Relaxed structures from a DFT study of a free-standing (01-11) film of 6 cation layers cut from hexagonal (P-3m1) La2O3; indexed on a 3.9 × 3.9 × 6.1 Å cell, 2×1 cell, with 1 × (O replaced by 2 F) on each face per 55 Å² cell

They can include metastable forms, forms that only their symmetry keeps from distorting, and reference structures, such as a clean host or a free molecule. Many lattices were held, and may come from another functional. Learned potentials proposed many of the starting structures, and made any amorphous part.

A film (4 F, 24 La and 34 O atoms), relaxed in r2SCAN+rVV10:
62
Lattice="7.8549 0 0 1.9637 6.9654 0 0 0 32" pbc="T T F"
F 7.869 3.353 6.995
F 1.93 0.062 7.512
O 5.876 0.094 7.696
La 7.719 1.291 8.206
La 3.96 1.219 8.417
La 7.871 4.961 8.728
O 2.294 3.042 8.867
O 5.628 2.972 8.851
La 3.917 4.821 8.889
O 1.993 6.041 9.378
O 5.866 6.011 9.445
O 7.84 1.649 10.507
O 3.942 1.533 10.726
La 1.963 2.748 11.253
La 5.893 2.764 11.268
O 3.904 4.645 11.333
O 7.886 4.685 11.37
La 1.953 6.472 11.694
La 5.907 6.443 11.804
O 1.929 0.577 12.486
O 5.932 0.612 12.501
O 1.971 3.376 13.56
O 5.889 3.416 13.559
La 3.914 4.498 14.283
La 7.874 4.5 14.278
O 1.961 6.298 14.62
O 5.9 6.342 14.575
La 1.966 1.216 14.765
La 5.894 1.229 14.769
O 3.932 2.374 15.42
O 7.856 2.37 15.42
O 3.931 4.962 16.579
O 7.855 4.958 16.579
La 1.966 6.116 17.235
La 5.893 6.102 17.231
O 1.972 1.034 17.379
O 5.888 0.99 17.425
La 3.913 2.832 17.722
La 7.874 2.834 17.717
O 5.899 3.916 18.44
O 1.961 3.956 18.439
O 5.856 6.719 19.499
O 2.004 6.755 19.513
La 5.881 0.888 20.196
La 1.98 0.86 20.305
O 3.903 2.647 20.629
O 7.885 2.685 20.667
La 1.971 4.583 20.747
La 5.895 4.567 20.731
O 7.847 5.799 21.274
O 3.948 5.683 21.493
O 1.941 1.29 22.622
O 5.922 1.32 22.554
La 7.872 2.51 23.111
O 1.639 4.289 23.133
O 6.161 4.359 23.149
La 3.918 2.37 23.272
La 7.829 6.112 23.582
La 4.071 6.04 23.794
O 3.949 0.272 24.304
F 7.895 0.304 24.487
F 3.92 3.978 25.005

A film (4 F, 24 La and 34 O atoms), relaxed in r2SCAN+rVV10:
62
Lattice="7.8549 0 0 1.9637 6.9654 0 0 0 32" pbc="T T F"
F 3.937 3.364 7.011
F 5.853 0.071 7.529
O 1.945 0.103 7.712
La 3.787 1.302 8.222
La 7.883 1.229 8.433
La 3.941 4.972 8.745
O 1.695 2.981 8.865
O 6.218 3.053 8.882
La 7.84 4.832 8.906
O 5.916 6.051 9.397
O 1.936 6.019 9.463
O 3.909 1.661 10.522
O 7.865 1.544 10.741
La 1.962 2.775 11.282
La 5.886 2.76 11.27
O 3.955 4.694 11.397
O 7.827 4.657 11.353
La 5.878 6.485 11.716
La 1.974 6.456 11.822
O 2.001 0.626 12.515
O 5.853 0.594 12.503
O 1.957 3.417 13.575
O 5.897 3.377 13.581
La 3.942 4.504 14.285
La 7.839 4.503 14.298
O 5.888 6.301 14.617
O 1.966 6.354 14.574
La 1.957 1.237 14.778
La 5.898 1.227 14.782
O 3.922 2.366 15.439
O 7.86 2.378 15.442
O 3.921 4.985 16.574
O 7.858 4.987 16.588
La 5.892 6.139 17.22
La 1.96 6.118 17.253
O 5.9 1.046 17.433
O 1.956 0.998 17.481
La 3.932 2.86 17.736
La 7.846 2.863 17.766
O 1.982 3.965 18.444
O 5.871 4 18.427
O 1.918 6.684 19.549
O 5.943 6.695 19.522
La 1.958 0.836 20.166
La 5.904 0.857 20.301
O 7.824 2.732 20.459
O 3.929 2.632 20.597
La 5.91 4.567 20.688
La 1.946 4.545 20.776
O 3.957 5.734 21.323
O 7.82 5.678 21.573
O 1.873 1.334 22.466
O 5.952 1.466 22.563
La 3.847 2.376 23.111
O 2.261 4.23 23.183
F 5.593 4.268 23.221
La 7.898 2.479 23.324
La 3.837 6.206 23.641
La 7.88 6.263 23.868
O 3.878 0.301 24.223
O 7.872 0.42 24.374
F 7.705 4.143 24.989

A film (4 F, 24 La and 34 O atoms), relaxed in r2SCAN+rVV10:
62
Lattice="7.8549 0 0 1.9637 6.9654 0 0 0 32" pbc="T T F"
F 7.999 3.211 7.023
O 7.833 6.935 7.639
O 2.009 0.09 7.797
La 7.825 1.092 8.147
La 4.014 1.151 8.376
La 7.806 4.877 8.687
F 2.258 3.089 8.793
O 5.59 3.127 8.833
La 4.005 4.981 8.908
O 1.896 5.888 9.453
O 5.98 6.022 9.551
O 7.885 1.678 10.44
O 3.893 1.624 10.693
La 5.904 2.811 11.241
La 1.939 2.79 11.324
O 3.923 4.724 11.421
O 7.88 4.622 11.563
La 1.943 6.5 11.714
La 5.895 6.523 11.853
O 1.905 0.662 12.494
O 5.934 0.676 12.464
O 1.98 3.348 13.585
O 5.868 3.383 13.579
La 3.917 4.489 14.274
La 7.861 4.486 14.251
O 5.896 6.353 14.521
O 1.946 6.309 14.573
La 1.949 1.211 14.785
La 5.899 1.24 14.769
O 3.915 2.353 15.447
O 7.861 2.365 15.429
O 3.932 5.002 16.555
O 7.84 4.989 16.571
La 1.947 6.115 17.232
La 5.898 6.143 17.216
O 5.902 1.045 17.428
O 1.951 1.002 17.481
La 3.929 2.866 17.728
La 7.842 2.867 17.749
O 1.978 3.972 18.422
O 5.868 4.006 18.416
O 1.913 6.677 19.537
O 5.943 6.691 19.507
La 1.952 0.83 20.148
La 5.905 0.854 20.287
O 7.822 2.731 20.44
O 3.925 2.631 20.579
La 5.909 4.563 20.677
La 1.944 4.542 20.76
O 3.955 5.73 21.308
O 7.818 5.675 21.561
O 1.869 1.331 22.45
O 5.951 1.465 22.548
La 3.843 2.372 23.094
O 2.258 4.226 23.168
F 5.59 4.264 23.208
La 7.897 2.476 23.313
La 3.834 6.202 23.626
La 7.878 6.26 23.854
O 3.876 0.298 24.205
O 7.87 0.418 24.361
F 7.704 4.142 24.977
